Relaxed structures from a DFT study of Cu on Zn's site next to a vacancy of Zn in ZnO (P63mc)

They can include metastable forms and reference structures, such as a clean host or a free molecule. Learned potentials proposed many of the starting structures, and made any amorphous part.

A periodic cell (CuO150Zn148, net moment 3 μB), relaxed in DD-r2SCAN (23.1% exact exchange):
299
Lattice="16.1289 0 0 -8.0644 13.968 0 0 0 15.5288" pbc="T T T"
O 3.205 1.837 1.894
O 6.452 1.872 1.92
O 4.848 4.651 1.945
O -3.24 13.038 1.922
O 0.079 1.791 1.981
O 9.68 1.861 1.96
O 12.924 1.856 1.967
O -1.594 4.629 1.972
O 1.617 4.638 1.953
O 8.074 4.661 1.961
O 11.299 4.656 1.966
O -0.001 7.442 1.971
O 3.226 7.441 1.97
O -3.223 7.451 1.969
O 6.457 7.454 1.969
O 9.681 7.457 1.968
O -1.621 10.248 1.962
O 1.608 10.242 1.968
O 4.837 10.239 1.968
O -4.852 10.271 1.964
O 8.073 10.264 1.968
O -0.012 13.04 1.959
O 3.22 13.035 1.965
O 6.447 13.031 1.967
O -6.473 13.137 1.976
Zn 3.245 3.687 2.451
Cu 1.644 0.942 2.606
Zn 4.847 0.933 2.604
Zn 8.048 0.939 2.585
Zn 11.289 0.931 2.581
Zn 14.514 0.91 2.598
Zn 0.014 3.711 2.581
Zn 6.467 3.712 2.571
Zn 9.682 3.721 2.58
Zn 12.901 3.718 2.587
Zn -1.615 6.509 2.582
Zn 1.612 6.511 2.575
Zn 4.846 6.515 2.574
Zn 8.071 6.518 2.585
Zn 11.291 6.518 2.585
Zn -3.234 9.322 2.579
Zn -0.011 9.315 2.581
Zn 3.22 9.31 2.584
Zn 6.457 9.319 2.582
Zn 9.678 9.316 2.59
Zn -4.824 12.128 2.586
Zn -1.633 12.121 2.589
Zn 1.598 12.11 2.583
Zn 4.826 12.101 2.587
Zn 8.053 12.115 2.601
O 1.398 0.82 4.398
O 3.226 3.98 4.445
O 4.945 0.884 4.482
O 8.084 0.938 4.547
O 11.286 0.926 4.549
O -0.012 3.704 4.545
O 6.476 3.729 4.54
O 9.691 3.726 4.55
O 4.836 6.51 4.55
O -3.232 9.305 4.548
O -4.854 12.102 4.541
O -1.625 12.088 4.55
O 14.479 0.923 4.555
O 12.9 3.72 4.555
O -1.611 6.506 4.553
O 1.611 6.502 4.551
O 8.066 6.518 4.556
O 11.292 6.517 4.555
O -0.004 9.303 4.55
O 3.218 9.302 4.554
O 6.444 9.307 4.551
O 9.676 9.309 4.557
O 1.601 12.103 4.551
O 4.828 12.099 4.555
O 8.047 12.084 4.557
Zn 6.415 1.844 5.165
Zn -0.043 1.851 5.197
Zn 9.674 1.861 5.172
Zn 12.88 1.859 5.183
Zn -1.629 4.65 5.179
Zn 1.516 4.678 5.23
Zn 4.943 4.677 5.22
Zn 8.085 4.651 5.173
Zn 11.292 4.658 5.177
Zn -3.224 7.449 5.171
Zn 3.223 7.446 5.176
Zn 9.681 7.449 5.175
Zn -0.007 7.454 5.172
Zn 6.456 7.452 5.171
Zn -4.836 10.248 5.172
Zn -1.62 10.246 5.169
Zn 1.604 10.245 5.168
Zn 4.831 10.239 5.173
Zn 8.06 10.23 5.179
Zn -6.454 13.015 5.184
Zn -0.027 13.046 5.155
Zn 3.211 13.034 5.17
Zn 6.442 13.028 5.177
Zn -3.248 13.096 5.162
O -0.02 1.857 7.142
O 6.466 1.87 7.141
O 9.683 1.865 7.143
O -1.608 4.65 7.146
O 8.066 4.659 7.143
O 11.294 4.657 7.146
O -3.223 7.447 7.142
O -0.001 7.446 7.14
O 3.222 7.448 7.144
O 9.678 7.45 7.145
O 6.449 7.451 7.14
O -4.843 10.244 7.141
O -1.615 10.235 7.14
O 1.61 10.239 7.139
O 4.835 10.239 7.143
O 8.06 10.238 7.147
O -6.468 13.033 7.134
O -3.229 13.027 7.137
O -0.001 13.034 7.131
O 3.223 13.034 7.141
O 6.443 13.032 7.145
O 12.898 1.862 7.151
O 1.599 4.668 7.159
O 4.845 4.671 7.153
O 3.205 1.884 7.332
Zn 1.631 0.943 7.745
Zn 8.061 0.928 7.746
Zn 4.806 0.953 7.691
Zn -1.621 12.109 7.743
Zn 11.285 0.927 7.764
Zn 14.505 0.922 7.772
Zn -0.001 3.71 7.783
Zn 3.227 3.712 7.761
Zn 6.454 3.714 7.767
Zn 9.677 3.724 7.76
Zn 12.903 3.723 7.768
Zn -1.613 6.515 7.763
Zn 1.611 6.529 7.781
Zn 4.837 6.529 7.776
Zn 8.063 6.519 7.76
Zn 11.291 6.52 7.762
Zn -3.23 9.314 7.757
Zn -0.005 9.312 7.758
Zn 3.221 9.313 7.761
Zn 6.448 9.311 7.765
Zn 9.677 9.314 7.763
Zn -4.84 12.117 7.751
Zn 1.605 12.105 7.751
Zn 4.831 12.101 7.763
Zn 8.058 12.104 7.764
O 4.859 0.92 9.722
O 8.076 0.929 9.721
O 11.292 0.929 9.735
O 14.505 0.928 9.74
O -0.006 3.726 9.747
O 6.457 3.734 9.735
O 9.682 3.727 9.73
O 12.904 3.725 9.739
O -1.615 6.517 9.735
O 1.607 6.526 9.746
O 4.841 6.531 9.741
O 8.066 6.523 9.731
O 11.291 6.519 9.733
O -3.229 9.308 9.729
O -0.001 9.309 9.729
O 3.224 9.312 9.732
O 6.449 9.313 9.735
O 9.675 9.311 9.734
O -4.845 12.099 9.724
O -1.61 12.097 9.719
O 1.614 12.102 9.724
O 4.836 12.103 9.735
O 8.055 12.099 9.734
O 1.583 0.917 9.752
O 3.224 3.764 9.76
Zn 3.229 1.863 10.257
Zn 6.453 1.857 10.321
Zn 9.677 1.863 10.342
Zn 8.07 4.659 10.345
Zn 11.29 4.657 10.35
Zn 9.679 7.45 10.349
Zn -4.839 10.244 10.345
Zn -1.615 10.243 10.34
Zn 1.609 10.244 10.345
Zn -6.455 13.031 10.341
Zn -3.226 13.039 10.319
Zn -0.003 13.036 10.331
Zn 3.221 13.034 10.346
Zn -0.008 1.858 10.354
Zn 12.898 1.862 10.355
Zn -1.616 4.658 10.359
Zn 1.608 4.661 10.362
Zn 4.844 4.663 10.352
Zn -3.227 7.451 10.35
Zn -0.007 7.454 10.356
Zn 3.225 7.452 10.356
Zn 6.457 7.453 10.354
Zn 4.836 10.242 10.35
Zn 8.064 10.241 10.352
Zn 6.448 13.034 10.353
O -0.011 1.865 12.33
O 3.229 1.868 12.272
O 6.465 1.867 12.299
O 9.683 1.864 12.314
O 12.903 1.861 12.329
O -1.615 4.658 12.332
O 1.604 4.661 12.339
O 4.847 4.666 12.327
O 8.075 4.663 12.316
O 11.293 4.658 12.322
O -3.225 7.449 12.323
O -0.004 7.451 12.328
O 3.225 7.453 12.327
O 6.456 7.455 12.326
O 9.68 7.451 12.321
O -4.839 10.24 12.319
O -1.614 10.239 12.313
O 1.611 10.242 12.318
O 4.837 10.242 12.323
O 8.064 10.244 12.326
O -6.455 13.027 12.319
O -3.227 13.026 12.3
O 0.002 13.034 12.304
O 3.224 13.035 12.319
O 6.45 13.035 12.329
Zn 1.625 0.935 12.879
Zn 4.842 0.932 12.874
Zn 8.068 0.928 12.918
Zn 11.287 0.928 12.936
Zn 14.513 0.928 12.943
Zn -0.004 3.723 12.942
Zn 3.231 3.72 12.902
Zn 6.461 3.723 12.916
Zn 9.68 3.723 12.933
Zn 12.9 3.724 12.939
Zn -1.615 6.521 12.943
Zn 1.611 6.525 12.939
Zn 4.842 6.525 12.936
Zn 8.068 6.52 12.937
Zn 11.29 6.519 12.937
Zn -3.225 9.313 12.934
Zn -0.003 9.316 12.937
Zn 3.222 9.316 12.939
Zn 6.451 9.315 12.94
Zn 9.678 9.313 12.935
Zn -4.836 12.105 12.924
Zn -1.612 12.106 12.916
Zn 1.608 12.106 12.932
Zn 4.833 12.104 12.936
Zn 8.064 12.105 12.939
O 1.621 0.933 14.864
O 4.852 0.928 14.852
O 8.074 0.926 14.888
O 11.294 0.929 14.908
O 14.525 0.931 14.923
O -0.001 3.71 14.926
O 3.233 3.73 14.892
O 6.463 3.729 14.888
O 9.683 3.723 14.905
O 12.905 3.722 14.912
O -1.613 6.514 14.917
O 1.611 6.522 14.914
O 4.842 6.529 14.91
O 8.068 6.522 14.909
O 11.292 6.519 14.91
O -3.229 9.314 14.908
O -0.003 9.312 14.909
O 3.223 9.314 14.911
O 6.454 9.318 14.914
O 9.678 9.314 14.909
O -4.849 12.112 14.905
O -1.61 12.103 14.888
O 1.61 12.104 14.904
O 4.836 12.105 14.909
O 8.07 12.113 14.92
Zn 3.247 1.851 15.445
Zn 0.021 1.843 15.496
Zn 6.457 1.859 15.49
Zn 9.675 1.859 15.52
Zn 12.902 1.86 15.523
Zn -1.616 4.653 15.525
Zn 1.616 4.658 15.496
Zn 4.857 4.66 15.49
Zn 8.071 4.656 15.519
Zn 11.29 4.656 15.523
Zn -3.226 7.453 15.525
Zn -0.003 7.454 15.527
Zn 3.227 7.453 15.525
Zn 6.458 7.454 15.525
Zn 9.68 7.452 15.525
Zn -4.839 10.249 15.519
Zn 1.608 10.246 15.526
Zn 4.836 10.243 15.526
Zn 8.068 10.246 15.524
Zn -1.615 10.251 15.522
Zn -3.219 13.043 15.492
Zn -0.005 13.039 15.52
Zn 3.219 13.035 15.523
Zn 6.445 13.031 15.525
Zn -6.449 13.057 15.494

A periodic cell (CuO150Zn148, charge -1, net moment 2 μB), relaxed in DD-r2SCAN (23.1% exact exchange):
299
Lattice="16.1289 0 0 -8.0644 13.968 0 0 0 15.5288" pbc="T T T"
Zn 3.228 1.845 0.014
Zn 12.925 1.841 0.003
Zn 6.459 1.867 0.004
Zn 9.691 1.859 0
Zn 1.613 4.652 0.005
Zn 8.068 4.67 0
Zn -0.001 7.45 -0.001
Zn 6.452 7.48 0.002
Zn 9.67 7.48 0.003
Zn -1.617 10.246 0.005
Zn 8.051 10.266 0.017
Cu -6.502 13.008 0.031
Zn -3.24 13.048 0.014
Zn 3.252 13.023 0.002
Zn 6.464 13.014 0.017
O -6.212 13.176 1.806
O 8.072 10.067 1.882
O 4.817 10.231 1.95
O 6.303 13.132 1.882
O 0.015 1.874 1.953
O 3.245 1.891 1.969
O 6.458 1.867 1.971
O 9.685 1.863 1.968
O 12.903 1.895 1.962
O -1.605 4.663 1.963
O 1.612 4.66 1.971
O 4.839 4.657 1.964
O 8.069 4.663 1.968
O 11.296 4.66 1.964
O -0.001 7.449 1.968
O 3.214 7.445 1.966
O 6.431 7.433 1.962
O 9.705 7.434 1.962
O -3.216 7.454 1.963
O -1.61 10.241 1.971
O 1.603 10.236 1.966
O -4.821 10.251 1.953
O -3.192 13.039 1.969
O 0 13.038 1.964
O 3.2 13.028 1.962
Zn 4.842 0.933 2.587
Zn 8.075 0.932 2.582
Zn 11.318 0.918 2.565
Zn 14.529 0.897 2.576
Zn 1.615 0.96 2.595
Zn -0.002 3.724 2.588
Zn 3.23 3.741 2.594
Zn 6.457 3.735 2.582
Zn 9.683 3.729 2.577
Zn 12.907 3.731 2.585
Zn -1.612 6.519 2.587
Zn 1.609 6.52 2.591
Zn 4.836 6.524 2.583
Zn 8.066 6.55 2.565
Zn 11.297 6.519 2.585
Zn -3.228 9.312 2.588
Zn -0.001 9.309 2.591
Zn 3.228 9.314 2.582
Zn 9.654 9.341 2.576
Zn 6.475 9.354 2.565
Zn -4.814 12.094 2.595
Zn -1.597 12.102 2.594
Zn 1.616 12.101 2.583
Zn 4.886 12.105 2.565
O 1.63 0.947 4.548
O 11.288 0.935 4.545
O 8.067 6.515 4.545
O 6.438 9.296 4.547
O -4.817 12.113 4.548
O 4.817 12.102 4.547
O 4.845 0.935 4.558
O 8.065 0.932 4.556
O 14.513 0.957 4.552
O 0.003 3.726 4.558
O 3.227 3.731 4.563
O 6.452 3.725 4.556
O 9.679 3.726 4.552
O 12.905 3.736 4.558
O -1.612 6.52 4.559
O 1.608 6.517 4.562
O 4.83 6.51 4.557
O 11.3 6.515 4.558
O -3.223 9.315 4.558
O -0.004 9.31 4.562
O 3.217 9.307 4.555
O 9.698 9.297 4.552
O -1.608 12.105 4.563
O 1.601 12.103 4.557
O 8.077 12.113 4.891
Zn 8.063 10.25 5.111
Zn 6.456 13.033 5.111
Zn 0 1.852 5.168
Zn 3.235 1.868 5.179
Zn 6.457 1.866 5.175
Zn 9.682 1.863 5.163
Zn 12.903 1.865 5.16
Zn -1.61 4.655 5.174
Zn 1.612 4.655 5.179
Zn 4.842 4.657 5.177
Zn 8.067 4.661 5.163
Zn 11.29 4.656 5.171
Zn -0.001 7.449 5.178
Zn 6.451 7.449 5.154
Zn 9.679 7.449 5.16
Zn -3.226 7.453 5.174
Zn 3.226 7.45 5.17
Zn -4.848 10.249 5.168
Zn -1.614 10.244 5.179
Zn 1.613 10.244 5.17
Zn 4.846 10.248 5.152
Zn -6.448 13.039 5.16
Zn -3.217 13.043 5.179
Zn 0.002 13.04 5.177
Zn 3.225 13.037 5.154
O 0.005 1.873 7.142
O 3.237 1.874 7.149
O 6.453 1.863 7.149
O 9.673 1.865 7.138
O 12.894 1.877 7.137
O -1.611 4.66 7.147
O 4.839 4.652 7.149
O 8.064 4.652 7.138
O 11.289 4.656 7.144
O -3.222 7.45 7.147
O 3.22 7.444 7.144
O 6.444 7.431 7.132
O 9.685 7.435 7.137
O -4.828 10.243 7.142
O 1.605 10.242 7.144
O 4.826 10.236 7.131
O 8.065 10.19 7.146
O -3.211 13.041 7.149
O -0.004 13.04 7.149
O 3.205 13.04 7.131
O 6.406 13.064 7.146
O 1.614 4.657 7.152
O -0.002 7.449 7.15
O -1.612 10.244 7.152
O -6.402 13.066 7.173
Zn 8.059 12.103 7.587
Zn 11.291 0.931 7.745
Zn 14.512 0.937 7.74
Zn 8.064 6.52 7.745
Zn 3.222 9.31 7.749
Zn 6.446 9.304 7.73
Zn 9.68 9.306 7.74
Zn 4.828 12.105 7.73
Zn 1.617 0.943 7.76
Zn 4.839 0.932 7.767
Zn 8.067 0.933 7.761
Zn -0.001 3.726 7.763
Zn 3.227 3.729 7.769
Zn 6.454 3.727 7.761
Zn 9.677 3.725 7.756
Zn 12.902 3.728 7.758
Zn -1.613 6.519 7.766
Zn 1.611 6.519 7.765
Zn 4.836 6.517 7.756
Zn 11.292 6.517 7.758
Zn -3.226 9.311 7.763
Zn -0.001 9.311 7.765
Zn -4.827 12.104 7.76
Zn -1.609 12.105 7.769
Zn 1.61 12.104 7.756
O 8.059 12.103 9.634
O 1.615 0.945 9.736
O 4.839 0.932 9.743
O 8.064 0.932 9.735
O 11.285 0.933 9.719
O 14.515 0.946 9.72
O -0.001 3.729 9.737
O 3.226 3.723 9.743
O 6.452 3.725 9.735
O 9.676 3.725 9.73
O 12.902 3.73 9.731
O -1.614 6.518 9.739
O 1.609 6.516 9.737
O 4.832 6.512 9.729
O 8.063 6.513 9.719
O 11.293 6.515 9.731
O -3.223 9.309 9.737
O -0.004 9.31 9.737
O 3.213 9.305 9.722
O 6.437 9.299 9.708
O 9.689 9.304 9.72
O -4.826 12.101 9.736
O -1.614 12.107 9.743
O 1.604 12.104 9.729
O 4.82 12.1 9.708
Zn -0.004 1.862 10.343
Zn 9.68 1.863 10.348
Zn 12.899 1.861 10.335
Zn 8.066 4.659 10.348
Zn 11.288 4.655 10.35
Zn 3.225 7.449 10.347
Zn 6.451 7.448 10.334
Zn 9.674 7.447 10.335
Zn -4.841 10.241 10.343
Zn 1.612 10.244 10.347
Zn 4.833 10.241 10.319
Zn 8.058 10.254 10.268
Zn -6.474 13.024 10.271
Zn 3.223 13.038 10.334
Zn 6.457 13.027 10.268
Zn 3.225 1.861 10.358
Zn 6.454 1.864 10.352
Zn -1.616 4.655 10.352
Zn 1.612 4.656 10.353
Zn 4.84 4.657 10.353
Zn -3.229 7.448 10.352
Zn -0.001 7.449 10.354
Zn -1.614 10.243 10.353
Zn -3.228 13.037 10.358
Zn 0.001 13.038 10.353
O 8.057 10.238 12.249
O 6.443 13.034 12.249
O 0.01 1.856 12.321
O 3.217 1.853 12.337
O 6.451 1.862 12.324
O 9.678 1.863 12.32
O 12.898 1.863 12.304
O -1.612 4.653 12.325
O 1.611 4.654 12.325
O 4.835 4.651 12.326
O 8.065 4.656 12.32
O 11.291 4.657 12.321
O -0.003 7.449 12.325
O 3.223 7.446 12.318
O 6.449 7.441 12.302
O 9.675 7.445 12.304
O -3.228 7.453 12.325
O -1.616 10.244 12.325
O 1.608 10.243 12.318
O 4.828 10.238 12.286
O -4.84 10.255 12.321
O -6.465 13.03 12.257
O -3.239 13.035 12.337
O -0.006 13.037 12.326
O 3.216 13.04 12.302
Zn 1.606 0.897 12.906
Zn 4.842 0.933 12.943
Zn 8.068 0.933 12.941
Zn 11.294 0.927 12.938
Zn 14.509 0.913 12.903
Zn -0.001 3.717 12.937
Zn 3.223 3.722 12.941
Zn 6.454 3.728 12.941
Zn 9.678 3.726 12.941
Zn 12.901 3.717 12.939
Zn -1.617 6.517 12.94
Zn 1.613 6.518 12.94
Zn 4.841 6.521 12.938
Zn 8.062 6.524 12.938
Zn 11.282 6.521 12.939
Zn -3.234 9.316 12.937
Zn 0 9.313 12.94
Zn 3.229 9.314 12.933
Zn 6.45 9.316 12.899
Zn 9.657 9.316 12.903
Zn -4.873 12.117 12.906
Zn -1.617 12.105 12.941
Zn 1.616 12.107 12.938
Zn 4.841 12.103 12.899
Zn 8.044 12.094 12.86
O 8.097 12.124 14.82
O 1.626 0.821 14.915
O 4.84 0.932 14.912
O 8.067 0.931 14.91
O 11.298 0.925 14.904
O 14.528 0.926 14.859
O 0.013 3.697 14.91
O 3.217 3.701 14.912
O 6.452 3.727 14.91
O 9.678 3.726 14.91
O 12.908 3.719 14.906
O -1.616 6.517 14.911
O 1.61 6.511 14.91
O 4.837 6.516 14.905
O 8.063 6.529 14.904
O 11.287 6.526 14.906
O -3.244 9.338 14.91
O -0.008 9.314 14.91
O 3.218 9.308 14.9
O 6.442 9.321 14.855
O 9.679 9.326 14.859
O -1.639 12.111 14.912
O 1.61 12.106 14.905
O 4.841 12.094 14.855
O -4.929 12.173 14.915
Zn -0.018 1.833 15.525
Zn -1.609 4.646 15.523
Zn 4.835 4.657 15.526
Zn 11.296 4.66 15.525
Zn -3.233 7.459 15.523
Zn 3.228 7.451 15.527
Zn -4.873 10.243 15.525
Zn 1.615 10.245 15.527
Zn 4.845 10.247 15.516
Zn -0.002 13.034 15.526

A periodic cell (CuO150Zn148, charge -2, net moment 1 μB), relaxed in DD-r2SCAN (23.1% exact exchange):
299
Lattice="16.1289 0 0 -8.0644 13.968 0 0 0 15.5288" pbc="T T T"
Zn 3.173 1.815 0.015
Zn 6.429 1.85 0.005
Zn 12.919 1.842 0.004
Zn 9.677 1.854 0.003
Zn -1.618 4.65 -0.001
Zn 1.611 4.645 0
Zn 4.828 4.649 -0.001
Zn 8.057 4.66 0.003
Zn 11.287 4.654 0
Zn -3.234 7.448 -0.001
Zn 6.454 7.478 0.001
Zn 9.667 7.474 0.004
Zn -1.624 10.248 0
Zn -3.294 13.016 0.015
Zn -0.012 13.032 -0.001
Zn 3.252 13.025 0.001
Cu -6.589 12.957 0.12
O -6.099 13.241 1.844
O 8.079 10.061 1.866
O 4.824 10.235 1.947
O 6.301 13.141 1.866
O 0.002 1.898 1.96
O 3.261 1.934 1.972
O 6.457 1.866 1.974
O 9.682 1.862 1.972
O 12.896 1.897 1.965
O -1.612 4.669 1.969
O 1.611 4.676 1.97
O 4.849 4.674 1.967
O 8.066 4.66 1.972
O 11.291 4.657 1.968
O -3.214 7.444 1.969
O 6.435 7.437 1.962
O 9.704 7.426 1.965
O 0.001 7.451 1.969
O 3.219 7.452 1.968
O -4.807 10.228 1.96
O -1.597 10.232 1.97
O 1.612 10.237 1.968
O -3.147 13.032 1.972
O 0.02 13.037 1.967
O 3.207 13.03 1.962
Zn 4.818 0.92 2.562
Zn 8.067 0.929 2.579
Zn 11.316 0.919 2.564
Zn 14.538 0.903 2.563
Zn 1.616 0.96 2.574
Zn 0 3.734 2.586
Zn 6.451 3.728 2.579
Zn 9.679 3.726 2.579
Zn 12.906 3.732 2.586
Zn 3.233 3.76 2.59
Zn -1.608 6.522 2.59
Zn 1.614 6.528 2.59
Zn 4.841 6.533 2.584
Zn 8.066 6.547 2.564
Zn 11.297 6.518 2.586
Zn -3.218 9.308 2.586
Zn 0.008 9.309 2.59
Zn 3.237 9.319 2.581
Zn 9.663 9.346 2.563
Zn 6.484 9.359 2.556
Zn -4.812 12.094 2.574
Zn -1.579 12.095 2.59
Zn 1.626 12.101 2.584
Zn 4.895 12.111 2.556
O 4.847 0.936 4.548
O 11.287 0.936 4.547
O 14.51 0.96 4.546
O 8.067 6.514 4.547
O 6.442 9.298 4.541
O 9.699 9.293 4.546
O 4.822 12.105 4.541
O 8.067 0.932 4.556
O 1.627 0.966 4.552
O 0.002 3.739 4.56
O 3.231 3.747 4.565
O 6.453 3.727 4.556
O 9.678 3.726 4.555
O 12.903 3.738 4.561
O -1.607 6.522 4.563
O 1.613 6.525 4.563
O 4.834 6.518 4.56
O 11.302 6.512 4.561
O -3.212 9.307 4.56
O 0.005 9.309 4.563
O 3.224 9.311 4.556
O -4.802 12.101 4.552
O -1.592 12.1 4.565
O 1.61 12.102 4.56
O 8.077 12.113 4.924
Zn 8.071 10.247 5.105
Zn 4.853 10.252 5.148
Zn -6.436 13.046 5.11
Zn 6.458 13.041 5.105
Zn 0.001 1.858 5.154
Zn 3.237 1.873 5.159
Zn 6.452 1.863 5.165
Zn 9.68 1.862 5.164
Zn 12.903 1.866 5.156
Zn -1.612 4.657 5.174
Zn 1.614 4.66 5.176
Zn 4.846 4.662 5.177
Zn 8.066 4.659 5.164
Zn 11.288 4.655 5.173
Zn 9.68 7.448 5.156
Zn -3.225 7.451 5.174
Zn 0.002 7.451 5.18
Zn 3.23 7.455 5.172
Zn 6.456 7.454 5.153
Zn -4.842 10.246 5.154
Zn -1.609 10.243 5.176
Zn 1.619 10.245 5.172
Zn -3.211 13.042 5.159
Zn 0.009 13.041 5.177
Zn 3.231 13.039 5.153
O 0.001 1.879 7.132
O 3.242 1.881 7.135
O 6.455 1.865 7.142
O 9.673 1.865 7.14
O 12.89 1.879 7.133
O -1.614 4.663 7.148
O 4.842 4.656 7.15
O 8.064 4.651 7.14
O 11.287 4.654 7.146
O -3.221 7.446 7.148
O 3.222 7.447 7.146
O 6.445 7.432 7.131
O 9.685 7.431 7.133
O -4.824 10.236 7.132
O 1.609 10.242 7.146
O 4.828 10.238 7.128
O 8.067 10.185 7.141
O -3.202 13.042 7.135
O 0.002 13.04 7.15
O 3.207 13.041 7.131
O -6.394 13.071 7.143
O 6.402 13.069 7.141
O 1.615 4.663 7.15
O 0.001 7.45 7.153
O -1.606 10.242 7.15
Zn 8.069 12.109 7.551
Zn 1.62 0.943 7.732
Zn 11.291 0.931 7.745
Zn 14.513 0.941 7.732
Zn 8.064 6.52 7.745
Zn 6.449 9.306 7.729
Zn 9.684 9.305 7.732
Zn -4.825 12.106 7.732
Zn 4.832 12.107 7.729
Zn 4.837 0.931 7.754
Zn 8.064 0.934 7.761
Zn 0.001 3.727 7.758
Zn 3.228 3.729 7.763
Zn 6.453 3.723 7.761
Zn 9.675 3.724 7.759
Zn 12.902 3.728 7.758
Zn -1.612 6.519 7.769
Zn 1.614 6.52 7.769
Zn 4.838 6.518 7.759
Zn 11.293 6.516 7.758
Zn -3.224 9.312 7.758
Zn 0.002 9.312 7.769
Zn 3.226 9.313 7.752
Zn -1.609 12.106 7.763
Zn 1.612 12.106 7.759
O 8.064 12.106 9.609
O 1.614 0.947 9.706
O 4.837 0.931 9.728
O 8.06 0.932 9.735
O 11.282 0.934 9.719
O 14.512 0.949 9.709
O -0.002 3.734 9.729
O 3.225 3.725 9.736
O 6.449 3.721 9.735
O 9.674 3.723 9.733
O 12.9 3.73 9.73
O -1.613 6.519 9.74
O 1.61 6.518 9.739
O 4.833 6.512 9.731
O 8.063 6.511 9.719
O 11.292 6.513 9.73
O -3.219 9.307 9.729
O -0.002 9.311 9.739
O 3.215 9.306 9.724
O 6.438 9.299 9.706
O 9.69 9.3 9.709
O -4.824 12.099 9.706
O -1.614 12.105 9.736
O 1.605 12.105 9.731
O 4.82 12.101 9.706
Zn 0.002 1.86 10.332
Zn 12.901 1.86 10.336
Zn 6.452 7.449 10.336
Zn 9.673 7.449 10.336
Zn -4.841 10.247 10.332
Zn 4.837 10.243 10.321
Zn 8.064 10.261 10.255
Zn -6.466 13.029 10.26
Zn 3.225 13.038 10.336
Zn 6.466 13.028 10.255
Zn 3.219 1.855 10.352
Zn 6.444 1.858 10.356
Zn 9.675 1.86 10.352
Zn -1.615 4.653 10.353
Zn 1.612 4.652 10.355
Zn 4.836 4.653 10.356
Zn 8.061 4.656 10.352
Zn 11.287 4.655 10.353
Zn -0.001 7.449 10.358
Zn 3.227 7.449 10.352
Zn -3.23 7.45 10.353
Zn -1.617 10.245 10.355
Zn 1.613 10.245 10.352
Zn -3.236 13.035 10.352
Zn -0.004 13.037 10.356
O 8.061 10.235 12.231
O -6.454 13.036 12.232
O 6.442 13.038 12.231
O 0 1.862 12.296
O 3.215 1.853 12.318
O 6.44 1.856 12.325
O 9.67 1.86 12.322
O 12.892 1.863 12.302
O 4.831 4.65 12.325
O -1.616 4.654 12.322
O 1.61 4.653 12.324
O 8.058 4.651 12.322
O 11.286 4.654 12.322
O -3.229 7.449 12.322
O -0.002 7.449 12.328
O 3.223 7.448 12.321
O 6.449 7.44 12.303
O 9.672 7.44 12.302
O -4.839 10.244 12.296
O -1.617 10.243 12.324
O 1.61 10.243 12.321
O 4.83 10.239 12.286
O -3.24 13.032 12.318
O -0.009 13.034 12.325
O 3.215 13.04 12.303
Zn 8.062 12.104 12.841
Zn 1.597 0.896 12.944
Zn 8.056 0.929 12.946
Zn 11.291 0.927 12.941
Zn 14.516 0.915 12.9
Zn -0.002 3.709 12.941
Zn 3.218 3.707 12.949
Zn 6.445 3.719 12.946
Zn 9.673 3.722 12.944
Zn 12.9 3.716 12.942
Zn -1.618 6.516 12.943
Zn 1.613 6.514 12.944
Zn 4.841 6.518 12.942
Zn 8.061 6.521 12.941
Zn 11.281 6.521 12.942
Zn -3.241 9.318 12.941
Zn -0.004 9.315 12.944
Zn 3.232 9.316 12.937
Zn 6.459 9.32 12.898
Zn 9.663 9.32 12.9
Zn -4.877 12.11 12.944
Zn -1.632 12.108 12.949
Zn 1.613 12.108 12.942
Zn 4.85 12.109 12.898
Zn 4.821 0.921 12.953
O 8.057 12.102 14.779
O 1.573 0.915 14.891
O 4.82 0.921 14.916
O 8.056 0.932 14.913
O 11.287 0.928 14.906
O 14.509 0.939 14.853
O -0.006 3.729 14.907
O 3.219 3.708 14.913
O 6.447 3.718 14.913
O 9.671 3.721 14.912
O 12.897 3.721 14.907
O -1.615 6.517 14.911
O 1.613 6.516 14.912
O 4.839 6.515 14.907
O 8.06 6.518 14.906
O 11.284 6.516 14.907
O -3.225 9.305 14.907
O -0.003 9.314 14.912
O 3.222 9.31 14.902
O 6.44 9.312 14.851
O 9.68 9.303 14.853
O -4.873 12.08 14.891
O -1.631 12.109 14.913
O 1.61 12.108 14.907
O 4.833 12.096 14.851
Zn -0.014 1.844 15.519
Zn -0.001 7.449 15.527
Zn 3.231 7.451 15.526
Zn -4.862 10.241 15.519
Zn 1.616 10.247 15.527
Zn 4.854 10.252 15.51
Zn 8.063 10.273 15.525
Zn 6.476 13.021 15.525
